Relaxed structures from a DFT study of an adlayer of Me-amd on Si-terminated NiSi2(111)

They can include metastable forms and reference structures, such as a clean host or a free molecule. Learned potentials proposed many of the starting structures, and made any amorphous part.

A slab (C24H54N12Ni48Si96), relaxed in rev-vdW-DF2 with the first 72 atoms held:
234
Lattice="13.3188 0 0 -6.6594 11.5344 0 0 0 30" pbc="T T F"
Si 2.22 0 6
Si 8.879 0 6
Si -1.11 1.922 6
Si 5.549 1.922 6
Si 2.22 3.845 6
Si 8.879 3.845 6
Si -1.11 5.767 6
Si 5.55 5.767 6
Si -4.44 7.69 6
Si 2.22 7.69 6
Si -1.11 9.612 6
Si 5.55 9.612 6
Ni 4.44 0 6.785
Ni 11.099 0 6.785
Ni 1.11 1.922 6.785
Ni 7.769 1.922 6.785
Ni -2.22 3.845 6.785
Ni 4.44 3.845 6.785
Ni 1.11 5.767 6.785
Ni 7.769 5.767 6.785
Ni -2.22 7.69 6.785
Ni 4.44 7.69 6.785
Ni -5.549 9.612 6.785
Ni 1.11 9.612 6.785
Si 0 0 7.57
Si 6.659 0 7.57
Si 3.33 1.922 7.57
Si 9.989 1.922 7.57
Si 0 3.845 7.57
Si 6.659 3.845 7.57
Si -3.33 5.767 7.57
Si 3.33 5.767 7.57
Si 0 7.69 7.57
Si 6.659 7.69 7.57
Si -3.33 9.612 7.57
Si 3.33 9.612 7.57
Si 4.44 0 9.139
Si 11.099 0 9.139
Si 1.11 1.922 9.139
Si 7.769 1.922 9.139
Si -2.22 3.845 9.139
Si 4.44 3.845 9.139
Si 1.11 5.767 9.139
Si 7.769 5.767 9.139
Si -2.22 7.69 9.139
Si 4.44 7.69 9.139
Si -5.549 9.612 9.139
Si 1.11 9.612 9.139
Ni 0 0 9.924
Ni 6.659 0 9.924
Ni 3.33 1.922 9.924
Ni 9.989 1.922 9.924
Ni 0 3.845 9.924
Ni 6.659 3.845 9.924
Ni -3.33 5.767 9.924
Ni 3.33 5.767 9.924
Ni 0 7.69 9.924
Ni 6.659 7.69 9.924
Ni -3.33 9.612 9.924
Ni 3.33 9.612 9.924
Si 2.22 0 10.709
Si 8.879 0 10.709
Si -1.11 1.922 10.709
Si 5.549 1.922 10.709
Si 2.22 3.845 10.709
Si 8.879 3.845 10.709
Si -1.11 5.767 10.709
Si 5.55 5.767 10.709
Si -4.44 7.69 10.709
Si 2.22 7.69 10.709
Si -1.11 9.612 10.709
Si 5.55 9.612 10.709
Si 0.014 0.011 12.309
Si 6.664 0.017 12.268
Si 3.346 1.901 12.295
Si 9.989 1.918 12.295
Si 0.008 3.834 12.293
Si 6.653 3.838 12.302
Si -3.337 5.786 12.299
Si 3.336 5.773 12.289
Si -0.004 7.73 12.299
Si 6.667 7.711 12.28
Si 3.344 9.645 12.293
Si -3.341 9.655 12.281
Ni 2.233 3.819 13.038
Ni 8.877 3.834 13.014
Ni -1.108 5.77 13.021
Ni 5.543 5.795 13.05
Ni 2.24 7.724 12.993
Ni 5.572 9.608 13.045
Ni -1.131 9.672 13.027
Ni 2.225 0.009 13.114
Ni 8.859 0.014 13.079
Ni -1.108 1.933 13.078
Ni 5.564 1.892 13.07
Ni -4.446 7.739 13.052
Si 1.134 5.783 13.733
Si 4.463 3.823 13.801
Si 7.783 5.773 13.779
Si -2.214 7.73 13.769
Si 1.079 9.611 13.841
Si 4.439 11.521 13.816
Si 1.105 1.911 13.945
Si 11.075 3.849 13.886
Si 4.43 7.718 13.922
Si 4.418 0.021 14.049
Si 7.765 1.94 13.958
Si -5.568 9.648 13.992
Si 2.253 3.801 15.434
Si 8.877 3.856 15.448
Si -1.102 5.768 15.398
Si 5.555 5.799 15.445
Si 2.215 7.703 15.399
Si 5.577 1.885 15.536
Si 12.171 1.928 15.501
Si -4.442 7.765 15.459
Si 5.522 9.596 15.492
Si -1.167 9.675 15.463
Si 2.158 11.522 15.485
Si 2.19 0.022 15.604
Ni 1.177 5.745 15.963
Ni 7.814 5.821 16.024
Ni -2.183 7.713 16.013
Ni 4.513 3.84 16.056
Ni 1.021 9.548 16.11
Ni 4.369 11.49 16.066
Ni -2.24 3.898 16.202
Ni 7.81 1.942 16.305
Ni 1.049 1.988 16.286
Ni 4.381 7.683 16.26
Ni 7.712 9.606 16.353
Ni 4.425 0.013 16.456
Si -0.013 4.053 16.948
Si 3.315 5.625 16.896
Si -3.332 5.943 16.919
Si -0.003 7.505 16.878
Si 10.113 1.869 17.012
Si 6.684 4.051 16.984
Si 6.62 7.536 17.004
Si 3.138 9.696 17.019
Si 13.104 0.092 17.096
Si 3.296 2.166 17.119
Si -3.335 9.413 17.11
Si 0.14 11.463 17.096
N 3.16 5.255 18.741
N -0.135 6.972 18.71
H 10.194 4.3 18.786
N -0.052 4.592 18.769
N 6.498 4.629 18.828
N -3.361 6.347 18.789
N 6.628 7.012 18.84
H 2.808 7.297 18.764
N 10.489 1.578 18.874
N 3.143 2.886 18.947
H -0.377 9.029 18.867
N 2.725 10.082 18.91
N 12.556 0.386 18.957
H -0.014 2.535 18.961
H 6.135 2.6 18.97
H 8.74 2.67 18.989
N -3.343 8.728 18.953
H 4.447 8.959 19.014
H 6.576 9.067 19.018
N 0.64 11.242 18.953
H 5.422 0.547 19.179
H -5.544 11.097 19.209
H 2.82 0.886 19.304
H -3.054 10.739 19.292
C -0.061 5.799 19.361
C 11.473 0.939 19.535
C 3.204 4.123 19.465
C 9.975 5.088 19.523
C 6.62 5.813 19.454
C 3.141 6.518 19.465
C -3.351 7.494 19.489
C -0.125 8.182 19.52
C -0.085 3.41 19.619
C 1.684 10.634 19.555
C 9.403 2.129 19.677
C 6.325 3.438 19.654
C 6.711 8.201 19.68
C 3.782 9.48 19.715
C 6.236 0.19 19.828
H 4.148 6.799 19.811
C -6.367 11.449 19.847
C 3.07 1.778 19.888
H 0.879 8.364 19.934
C -3.258 9.841 19.889
H 9.003 4.871 19.99
H 8.796 1.348 20.151
H 7.221 3.19 20.246
H -1.025 3.362 20.191
H 7.695 8.318 20.153
H 0.762 3.355 20.32
H 5.479 3.524 20.345
H -2.555 5.04 20.29
H 2.457 6.505 20.325
H -0.846 8.151 20.348
H 4.377 10.223 20.258
H 4.023 1.589 20.415
H 3.407 8.741 20.44
H 0.667 0.713 20.506
H 6.567 1.019 20.477
H 9.762 2.814 20.461
H 5.94 8.219 20.469
H -4.192 9.995 20.459
H 6.639 10.603 20.483
H -0.83 10.933 20.475
H 2.285 1.921 20.647
H -2.438 9.727 20.615
C -0.034 5.861 20.88
C 3.296 4.274 20.977
C 6.717 5.828 20.97
C -3.371 7.417 21.011
C 11.374 0.925 21.053
C 1.635 10.566 21.077
H 0.655 6.636 21.241
H 0.253 4.912 21.337
H 3.933 5.121 21.25
H -1.028 6.116 21.277
H 7.452 6.564 21.311
H 10.348 0.741 21.386
H 2.307 4.464 21.424
H 6.994 4.854 21.384
H 5.755 6.121 21.424
H -3.616 6.419 21.38
H -2.402 7.706 21.445
H -4.103 8.119 21.433
H 0.841 9.88 21.413
H 8.055 0.01 21.516
H 12.017 0.173 21.516
H 11.669 1.904 21.469
H 3.701 3.381 21.461
H 2.574 10.226 21.518

A slab (C24H54N12Ni48Si96), relaxed in rev-vdW-DF2 with the first 72 atoms held:
234
Lattice="13.3188 0 0 -6.6594 11.5344 0 0 0 30" pbc="T T F"
Si 2.22 0 6
Si 8.879 0 6
Si -1.11 1.922 6
Si 5.549 1.922 6
Si 2.22 3.845 6
Si 8.879 3.845 6
Si -1.11 5.767 6
Si 5.55 5.767 6
Si -4.44 7.69 6
Si 2.22 7.69 6
Si -1.11 9.612 6
Si 5.55 9.612 6
Ni 4.44 0 6.785
Ni 11.099 0 6.785
Ni 1.11 1.922 6.785
Ni 7.769 1.922 6.785
Ni -2.22 3.845 6.785
Ni 4.44 3.845 6.785
Ni 1.11 5.767 6.785
Ni 7.769 5.767 6.785
Ni -2.22 7.69 6.785
Ni 4.44 7.69 6.785
Ni -5.549 9.612 6.785
Ni 1.11 9.612 6.785
Si 0 0 7.57
Si 6.659 0 7.57
Si 3.33 1.922 7.57
Si 9.989 1.922 7.57
Si 0 3.845 7.57
Si 6.659 3.845 7.57
Si -3.33 5.767 7.57
Si 3.33 5.767 7.57
Si 0 7.69 7.57
Si 6.659 7.69 7.57
Si -3.33 9.612 7.57
Si 3.33 9.612 7.57
Si 4.44 0 9.139
Si 11.099 0 9.139
Si 1.11 1.922 9.139
Si 7.769 1.922 9.139
Si -2.22 3.845 9.139
Si 4.44 3.845 9.139
Si 1.11 5.767 9.139
Si 7.769 5.767 9.139
Si -2.22 7.69 9.139
Si 4.44 7.69 9.139
Si -5.549 9.612 9.139
Si 1.11 9.612 9.139
Ni 0 0 9.924
Ni 6.659 0 9.924
Ni 3.33 1.922 9.924
Ni 9.989 1.922 9.924
Ni 0 3.845 9.924
Ni 6.659 3.845 9.924
Ni -3.33 5.767 9.924
Ni 3.33 5.767 9.924
Ni 0 7.69 9.924
Ni 6.659 7.69 9.924
Ni -3.33 9.612 9.924
Ni 3.33 9.612 9.924
Si 2.22 0 10.709
Si 8.879 0 10.709
Si -1.11 1.922 10.709
Si 5.549 1.922 10.709
Si 2.22 3.845 10.709
Si 8.879 3.845 10.709
Si -1.11 5.767 10.709
Si 5.55 5.767 10.709
Si -4.44 7.69 10.709
Si 2.22 7.69 10.709
Si -1.11 9.612 10.709
Si 5.55 9.612 10.709
Si 13.292 0.026 12.298
Si 3.333 1.938 12.299
Si 10.014 1.923 12.283
Si -0.012 3.85 12.296
Si 6.669 3.853 12.288
Si -3.292 5.761 12.292
Si 3.303 5.793 12.299
Si 0.025 7.69 12.283
Si 6.662 7.705 12.299
Si -3.32 9.62 12.288
Si 3.318 9.617 12.296
Si 0.037 11.528 12.292
Ni 2.199 0.022 13.029
Ni 5.593 1.917 13.04
Ni 8.896 3.83 13.007
Ni 2.195 3.859 13.026
Ni 5.529 5.789 13.029
Ni -4.396 7.684 13.04
Ni -1.093 9.597 13.007
Ni 5.524 9.626 13.026
Ni 8.911 0.018 13.066
Ni 12.197 1.932 13.132
Ni -1.078 5.785 13.066
Ni 2.208 7.699 13.132
Si 4.419 3.841 13.764
Si 7.778 5.75 13.751
Si 7.749 9.608 13.765
Si -2.211 11.517 13.751
Si 1.106 1.947 13.911
Si 7.818 1.926 13.934
Si -2.22 3.885 13.891
Si -2.171 7.693 13.934
Si 4.436 7.715 13.911
Si 1.11 9.652 13.891
Si 1.116 5.756 13.996
Si 4.446 11.523 13.995
Si 5.595 1.891 15.429
Si 8.888 3.852 15.422
Si 5.509 5.764 15.417
Si -4.394 7.658 15.429
Si -1.101 9.619 15.423
Si -4.48 11.532 15.417
Si 8.934 0.048 15.521
Si 2.201 3.836 15.469
Si -1.055 5.815 15.521
Si 5.531 9.603 15.469
Si -1.119 1.954 15.565
Si 2.21 7.722 15.565
Ni 4.433 3.774 16.005
Ni 7.73 5.73 15.988
Ni 7.763 9.541 16.005
Ni -2.259 11.498 15.989
Ni 1.12 1.912 16.239
Ni -2.26 3.969 16.166
Ni 4.45 7.679 16.239
Ni 1.069 9.736 16.166
Ni 7.811 1.972 16.278
Ni -2.178 7.739 16.278
Ni 1.168 5.747 16.36
Ni 4.498 11.514 16.359
Si 3.461 1.842 16.897
Si 6.545 3.93 16.891
Si 6.791 7.609 16.897
Si -3.445 9.697 16.892
Si 6.484 0.131 17.017
Si 3.531 5.631 17.04
Si 9.814 5.898 17.017
Si -6.458 11.398 17.04
Si 10.138 2.043 17.081
Si -0.129 3.78 17.111
Si 0.149 7.81 17.082
Si 3.201 9.547 17.111
N 3.865 1.664 18.747
N 6.221 4.224 18.733
N 7.196 7.431 18.747
N -3.768 9.991 18.734
H 1.948 2.421 18.802
H 8.175 3.523 18.801
H 5.278 8.186 18.802
H -1.814 9.289 18.8
N 5.938 0.488 18.858
N 10.641 2.241 18.94
N 4.136 5.378 18.87
N 9.269 6.254 18.857
N 0.653 8.009 18.941
N -5.853 11.146 18.87
N -0.622 3.446 18.993
N 2.708 9.214 18.992
H 9.14 0.831 19.108
H -2.352 5.112 19.136
H -0.849 6.6 19.109
H 0.975 10.878 19.137
H 12.39 0.694 19.164
H 2.401 6.462 19.163
H 1.153 4.471 19.256
H 4.485 10.237 19.255
C 4.88 1.097 19.422
C 5.182 4.733 19.421
C 8.211 6.863 19.422
C -4.807 10.5 19.421
C 2.768 2.239 19.513
C 7.325 3.64 19.489
C 6.099 8.005 19.513
C -2.664 9.407 19.489
C 11.621 2.899 19.587
C 1.633 8.667 19.587
C -0.139 0.248 19.78
C 9.715 1.488 19.773
C -3.125 5.581 19.759
C 3.191 6.016 19.78
C -0.273 7.257 19.774
C 0.203 11.348 19.759
H 7.069 2.637 19.863
C 0.366 4.035 19.885
H -2.919 8.404 19.863
C 3.698 9.802 19.884
H 3.046 3.198 19.976
H 6.376 8.964 19.975
H 2.387 1.56 20.29
H 9.003 2.125 20.321
H 7.642 4.271 20.331
H 9.698 4.79 20.344
H 5.718 7.326 20.29
H -0.984 7.894 20.323
H -2.346 10.038 20.33
H -0.293 10.558 20.346
H 0.342 1.041 20.378
H 3.672 6.807 20.379
H 7.358 0.499 20.469
H 10.25 0.875 20.512
H -0.048 4.84 20.505
H 2.706 5.311 20.479
H -2.632 6.266 20.469
H 0.262 6.643 20.512
H 3.285 10.607 20.504
H 6.037 11.078 20.48
H 0.805 3.289 20.57
H 4.136 9.055 20.568
C 4.864 1.155 20.942
C 5.202 4.611 20.936
C 8.196 6.922 20.942
C -4.788 10.379 20.936
C 11.529 2.995 21.101
C 1.542 8.764 21.101
H 5.846 1.459 21.329
H 4.125 1.858 21.331
H 5.84 3.794 21.278
H 4.197 4.438 21.337
H -4.142 7.233 21.327
H 7.453 7.62 21.332
H -4.143 9.568 21.28
H -5.792 10.196 21.336
H 4.655 0.167 21.383
H 5.569 5.54 21.404
H 7.995 5.933 21.384
H -4.432 11.312 21.405
H 10.507 2.862 21.465
H -1.437 3.968 21.463
H 0.52 8.631 21.465
H 1.894 9.737 21.462
H -1.161 2.228 21.585
H 2.171 7.997 21.585

A slab (C24H54N12Ni48Si96), relaxed in rev-vdW-DF2 with the first 72 atoms held:
234
Lattice="13.3188 0 0 -6.6594 11.5344 0 0 0 30" pbc="T T F"
Si 2.22 0 6
Si 8.879 0 6
Si -1.11 1.922 6
Si 5.549 1.922 6
Si 2.22 3.845 6
Si 8.879 3.845 6
Si -1.11 5.767 6
Si 5.55 5.767 6
Si -4.44 7.69 6
Si 2.22 7.69 6
Si -1.11 9.612 6
Si 5.55 9.612 6
Ni 4.44 0 6.785
Ni 11.099 0 6.785
Ni 1.11 1.922 6.785
Ni 7.769 1.922 6.785
Ni -2.22 3.845 6.785
Ni 4.44 3.845 6.785
Ni 1.11 5.767 6.785
Ni 7.769 5.767 6.785
Ni -2.22 7.69 6.785
Ni 4.44 7.69 6.785
Ni -5.549 9.612 6.785
Ni 1.11 9.612 6.785
Si 0 0 7.57
Si 6.659 0 7.57
Si 3.33 1.922 7.57
Si 9.989 1.922 7.57
Si 0 3.845 7.57
Si 6.659 3.845 7.57
Si -3.33 5.767 7.57
Si 3.33 5.767 7.57
Si 0 7.69 7.57
Si 6.659 7.69 7.57
Si -3.33 9.612 7.57
Si 3.33 9.612 7.57
Si 4.44 0 9.139
Si 11.099 0 9.139
Si 1.11 1.922 9.139
Si 7.769 1.922 9.139
Si -2.22 3.845 9.139
Si 4.44 3.845 9.139
Si 1.11 5.767 9.139
Si 7.769 5.767 9.139
Si -2.22 7.69 9.139
Si 4.44 7.69 9.139
Si -5.549 9.612 9.139
Si 1.11 9.612 9.139
Ni 0 0 9.924
Ni 6.659 0 9.924
Ni 3.33 1.922 9.924
Ni 9.989 1.922 9.924
Ni 0 3.845 9.924
Ni 6.659 3.845 9.924
Ni -3.33 5.767 9.924
Ni 3.33 5.767 9.924
Ni 0 7.69 9.924
Ni 6.659 7.69 9.924
Ni -3.33 9.612 9.924
Ni 3.33 9.612 9.924
Si 2.22 0 10.709
Si 8.879 0 10.709
Si -1.11 1.922 10.709
Si 5.549 1.922 10.709
Si 2.22 3.845 10.709
Si 8.879 3.845 10.709
Si -1.11 5.767 10.709
Si 5.55 5.767 10.709
Si -4.44 7.69 10.709
Si 2.22 7.69 10.709
Si -1.11 9.612 10.709
Si 5.55 9.612 10.709
Si 6.67 0.018 12.277
Si 3.328 1.933 12.277
Si 9.998 1.913 12.304
Si 0.019 3.87 12.306
Si 6.651 3.863 12.304
Si 3.361 5.784 12.28
Si 9.978 5.783 12.305
Si 0.021 7.709 12.304
Si 6.647 7.72 12.28
Si -3.32 9.614 12.276
Si 3.327 9.596 12.281
Si -6.655 11.526 12.303
Ni -1.092 1.928 13.045
Ni 5.519 1.92 13.026
Ni 8.877 3.843 13.047
Ni -1.108 5.792 13.047
Ni -1.096 9.66 13.021
Ni -4.407 11.517 13.023
Ni 2.252 3.876 13.056
Ni 5.567 5.812 13.061
Ni 2.249 7.669 13.062
Ni 8.851 7.711 13.058
Ni 5.517 9.614 13.063
Ni 2.229 11.507 13.059
Si 1.147 1.913 13.776
Si 7.745 1.905 13.776
Si -2.222 7.735 13.775
Si 11.098 0.003 13.903
Si -2.216 3.85 13.855
Si 4.487 3.871 13.865
Si 1.116 5.77 13.903
Si 7.771 5.774 13.902
Si 1.107 9.569 13.863
Si 7.733 9.646 13.864
Si 4.442 0.004 13.981
Si 4.441 7.694 14.024
Si -1.076 1.94 15.449
Si -1.126 9.65 15.448
Si 5.529 1.892 15.458
Si 8.877 3.809 15.45
Si 2.307 3.872 15.453
Si -1.138 5.793 15.452
Si 5.615 5.828 15.511
Si 2.238 7.605 15.514
Si 8.818 7.753 15.456
Si 5.467 9.64 15.517
Si 2.199 11.45 15.455
Si -4.4 11.533 15.452
Ni 7.728 1.813 16.012
Ni 1.227 1.943 16.013
Ni -2.292 7.787 16.013
Ni 4.579 3.884 16.14
Ni 1.072 9.475 16.138
Ni 7.671 9.714 16.139
Ni 11.05 0.081 16.227
Ni -2.218 3.848 16.158
Ni 1.067 5.686 16.227
Ni 7.864 5.771 16.225
Ni 4.439 0.002 16.376
Ni 4.439 7.691 16.407
Si 9.825 2.005 16.949
Si -3.177 5.877 16.944
Si 0.006 0.216 16.985
Si 3.358 2.119 17.021
Si 0.014 3.66 16.953
Si 6.843 3.735 16.987
Si -0.186 7.592 16.986
Si -3.511 9.541 17.026
Si 0.155 11.414 17.021
Si 3.312 5.594 17.066
Si 6.821 7.762 17.061
Si 3.188 9.719 17.063
N 0.123 0.776 18.835
N 9.377 2.228 18.782
N 0.024 3.153 18.787
N 7.269 3.333 18.835
N -2.757 6.132 18.778
N -0.745 7.4 18.835
H 11.178 1.221 18.93
N 3.183 2.659 18.89
N 3.103 5.042 18.903
H 8.799 5.058 18.917
H -0.03 5.215 18.935
N 7.386 7.853 18.899
N -3.906 9.108 18.895
N 2.812 10.158 18.902
N 0.709 11.281 18.89
H 3.136 0.601 19.012
H 5.609 0.813 19.015
H 5.467 4.323 19.021
H 1.022 8.453 19.03
H -2.099 10.091 19.025
H 6.81 10.254 19.019
H 5.739 6.607 19.084
H 2.856 7.091 19.097
H 4.709 9.344 19.094
C 0.128 1.978 19.435
C 8.312 2.731 19.432
C -1.792 6.805 19.43
C 3.184 3.847 19.522
C 8.38 8.518 19.523
C 1.737 10.685 19.521
C 10.474 1.732 19.598
C -0.098 4.349 19.604
C 9.583 5.427 19.59
C 6.313 0.332 19.709
C 3.202 1.451 19.706
C 6.181 3.806 19.677
C 6.414 7.17 19.745
C 0.209 8.103 19.681
C -2.873 9.729 19.716
C -6.406 11.129 19.674
C 3.003 6.222 19.755
C 3.884 9.653 19.753
H 10.986 2.566 20.104
H -1.067 4.362 20.128
H 10.053 4.577 20.111
H 5.653 2.975 20.17
H -0.243 8.982 20.166
H -5.418 11.079 20.158
H 4.13 1.338 20.29
H 9.095 6.065 20.341
H 5.797 7.864 20.343
H -3.24 10.594 20.293
H -0.907 11.118 20.292
H 10.158 1.007 20.362
H 6.686 1.087 20.41
H 2.362 1.399 20.408
H 0.7 4.452 20.354
H 6.516 4.516 20.45
H 2.151 6.153 20.449
H 3.913 6.403 20.352
H 6.9 6.467 20.44
H 3.586 8.776 20.352
H -2.414 9.029 20.424
H 4.253 10.426 20.446
H 0.644 7.458 20.462
H 6.138 11.072 20.455
C -1.874 6.802 20.95
C 0.166 2.043 20.955
C 8.358 2.669 20.952
C 3.334 3.887 21.035
C 8.264 8.626 21.035
C 1.699 10.535 21.034
H 8.535 1.648 21.308
H 0.93 2.745 21.308
H 9.193 3.276 21.338
H 4.162 4.556 21.315
H -1.72 5.783 21.343
H -2.863 7.116 21.3
H 7.268 9.001 21.313
H 1.863 9.484 21.314
H 0.363 1.076 21.422
H -0.794 2.413 21.35
H 7.443 3.031 21.425
H -1.133 7.45 21.421
H 3.533 2.906 21.472
H 2.437 4.298 21.524
H 8.362 7.644 21.525
H -4.31 9.294 21.475
H 0.751 10.855 21.473
H 2.505 11.105 21.523

A slab (C24H54N12Ni48Si96), relaxed in rev-vdW-DF2 with the first 72 atoms held:
234
Lattice="13.3188 0 0 -6.6594 11.5344 0 0 0 30" pbc="T T F"
Si 2.22 0 6
Si 8.879 0 6
Si -1.11 1.922 6
Si 5.549 1.922 6
Si 2.22 3.845 6
Si 8.879 3.845 6
Si -1.11 5.767 6
Si 5.55 5.767 6
Si -4.44 7.69 6
Si 2.22 7.69 6
Si -1.11 9.612 6
Si 5.55 9.612 6
Ni 4.44 0 6.785
Ni 11.099 0 6.785
Ni 1.11 1.922 6.785
Ni 7.769 1.922 6.785
Ni -2.22 3.845 6.785
Ni 4.44 3.845 6.785
Ni 1.11 5.767 6.785
Ni 7.769 5.767 6.785
Ni -2.22 7.69 6.785
Ni 4.44 7.69 6.785
Ni -5.549 9.612 6.785
Ni 1.11 9.612 6.785
Si 0 0 7.57
Si 6.659 0 7.57
Si 3.33 1.922 7.57
Si 9.989 1.922 7.57
Si 0 3.845 7.57
Si 6.659 3.845 7.57
Si -3.33 5.767 7.57
Si 3.33 5.767 7.57
Si 0 7.69 7.57
Si 6.659 7.69 7.57
Si -3.33 9.612 7.57
Si 3.33 9.612 7.57
Si 4.44 0 9.139
Si 11.099 0 9.139
Si 1.11 1.922 9.139
Si 7.769 1.922 9.139
Si -2.22 3.845 9.139
Si 4.44 3.845 9.139
Si 1.11 5.767 9.139
Si 7.769 5.767 9.139
Si -2.22 7.69 9.139
Si 4.44 7.69 9.139
Si -5.549 9.612 9.139
Si 1.11 9.612 9.139
Ni 0 0 9.924
Ni 6.659 0 9.924
Ni 3.33 1.922 9.924
Ni 9.989 1.922 9.924
Ni 0 3.845 9.924
Ni 6.659 3.845 9.924
Ni -3.33 5.767 9.924
Ni 3.33 5.767 9.924
Ni 0 7.69 9.924
Ni 6.659 7.69 9.924
Ni -3.33 9.612 9.924
Ni 3.33 9.612 9.924
Si 2.22 0 10.709
Si 8.879 0 10.709
Si -1.11 1.922 10.709
Si 5.549 1.922 10.709
Si 2.22 3.845 10.709
Si 8.879 3.845 10.709
Si -1.11 5.767 10.709
Si 5.55 5.767 10.709
Si -4.44 7.69 10.709
Si 2.22 7.69 10.709
Si -1.11 9.612 10.709
Si 5.55 9.612 10.709
Si 3.346 1.934 12.292
Si 9.989 1.938 12.283
Si 0.01 3.844 12.303
Si 6.651 3.852 12.289
Si -3.325 5.811 12.299
Si 3.341 5.804 12.31
Si 0.008 7.707 12.307
Si 6.688 7.69 12.285
Si -3.34 9.627 12.296
Si 3.34 9.608 12.28
Si -0.001 11.523 12.28
Si 6.667 11.508 12.291
Ni 2.224 0.029 13.038
Ni 8.888 0.008 12.983
Ni 12.213 1.883 13.045
Ni 2.232 3.863 13.041
Ni 8.861 3.888 12.998
Ni 5.573 5.79 13.046
Ni -1.133 9.62 13.041
Ni 5.552 9.571 13.035
Ni 5.566 1.888 13.073
Ni -1.096 5.78 13.051
Ni -4.429 7.713 13.128
Ni 2.232 7.727 13.112
Si 11.086 3.844 13.745
Si 7.807 1.929 13.818
Si 4.464 3.856 13.786
Si 4.426 11.474 13.83
Si 1.118 1.934 13.885
Si 1.121 5.781 13.884
Si -2.202 7.704 13.933
Si -5.564 9.649 13.886
Si 1.077 9.656 13.86
Si -2.252 11.515 13.95
Si 7.774 5.78 13.962
Si 4.46 7.66 13.98
Si 8.871 0.002 15.371
Si 12.187 1.841 15.423
Si 8.886 3.884 15.41
Si 2.181 0.072 15.479
Si 5.591 1.872 15.471
Si 2.242 3.878 15.455
Si -1.099 5.758 15.464
Si 5.602 5.751 15.5
Si 2.214 7.727 15.528
Si 5.534 9.512 15.472
Si -1.181 9.636 15.486
Si -4.434 7.732 15.558
Ni 4.518 3.799 16.025
Ni 11.086 3.764 15.973
Ni 7.885 1.942 16.084
Ni 1.015 9.754 16.124
Ni 4.381 11.369 16.096
Ni 1.055 2.023 16.202
Ni 1.126 5.793 16.198
Ni -5.605 9.726 16.159
Ni 4.369 0.017 16.295
Ni 7.827 5.78 16.316
Ni 4.455 7.594 16.349
Ni -2.179 7.66 16.261
Si 10.141 1.813 16.896
Si -0.158 3.937 16.947
Si 13.157 0.137 17.009
Si 6.64 0.231 17.049
Si 3.311 2.068 16.973
Si 6.692 3.705 16.953
Si -3.17 5.612 17
Si 0.139 7.813 17.013
Si 3.159 9.513 17.011
Si 3.352 5.513 17.064
Si 6.801 7.791 17.108
Si -3.477 9.531 17.079
N 10.626 1.735 18.743
N 12.694 0.572 18.844
N 3.374 2.458 18.827
H 8.908 2.898 18.828
N 6.455 3.271 18.791
N -0.641 4.095 18.784
N -2.731 5.249 18.837
H 3.31 0.391 18.92
N 6.566 0.898 18.9
H 1.054 2.915 18.912
N 3.276 4.841 18.912
H 6.007 5.292 18.871
N 0.664 7.985 18.855
N -3.878 9.051 18.926
N 2.673 9.248 18.868
H -1.079 6.897 19.04
N 7.24 8.139 18.981
H 4.463 10.272 19.036
H 8.733 6.137 19.088
H -1.847 9.42 19.077
H -5.454 11.172 19.125
H 3.112 6.888 19.169
H 5.327 7.38 19.183
H -0.047 10.384 19.169
C 11.609 1.119 19.421
C -1.674 4.659 19.431
C 6.585 2.117 19.47
C 9.52 2.289 19.508
C 3.372 3.63 19.491
C 1.632 8.672 19.489
C 3.408 1.233 19.621
C 0.418 3.504 19.588
C 6.339 4.505 19.561
C -4.995 8.671 19.576
C 9.582 5.83 19.715
C -0.235 7.192 19.677
C -2.716 9.372 19.747
C 3.609 10.012 19.677
C -6.321 11.47 19.73
C 3.17 5.992 19.799
C 6.132 7.736 19.842
C 0.066 11.287 19.782
H 8.887 1.485 19.908
H 7.299 4.825 19.99
H 0.275 6.289 20.048
H 3.153 10.948 20.035
H 4.366 1.103 20.146
H 1.027 4.289 20.06
H -3.349 6.718 20.239
H 6.586 10.56 20.195
H 1.069 11.249 20.243
H 9.846 2.923 20.343
H -2.801 10.342 20.266
H 2.594 1.193 20.359
H 0.044 2.828 20.369
H 5.611 4.42 20.377
H 2.268 5.941 20.433
H 5.723 8.572 20.43
H 0.677 0.608 20.536
H 9.223 5.115 20.475
H 4.045 6.114 20.463
H 6.417 6.933 20.544
H -0.642 7.735 20.542
H -2.524 8.601 20.509
H 3.981 9.448 20.547
H -0.684 11.26 20.593
C 11.496 1.014 20.936
C 6.793 2.219 20.975
C 3.373 3.55 21.01
C -1.627 4.726 20.952
C 1.529 8.759 21.005
C -4.994 8.827 21.088
H 7.366 3.119 21.23
H 11.84 0.035 21.291
H 10.469 1.149 21.289
H -0.632 4.517 21.349
H -1.917 5.726 21.3
H 0.518 9.061 21.311
H 7.33 1.355 21.379
H 12.118 1.769 21.445
H 3.993 2.725 21.371
H 2.354 3.356 21.386
H 10.992 4.017 21.423
H 2.227 9.476 21.44
H -4.473 9.745 21.387
H 5.839 2.282 21.52
H 3.724 4.469 21.486
H 1.72 7.778 21.469
H 7.317 8.861 21.51
H -4.471 7.984 21.572
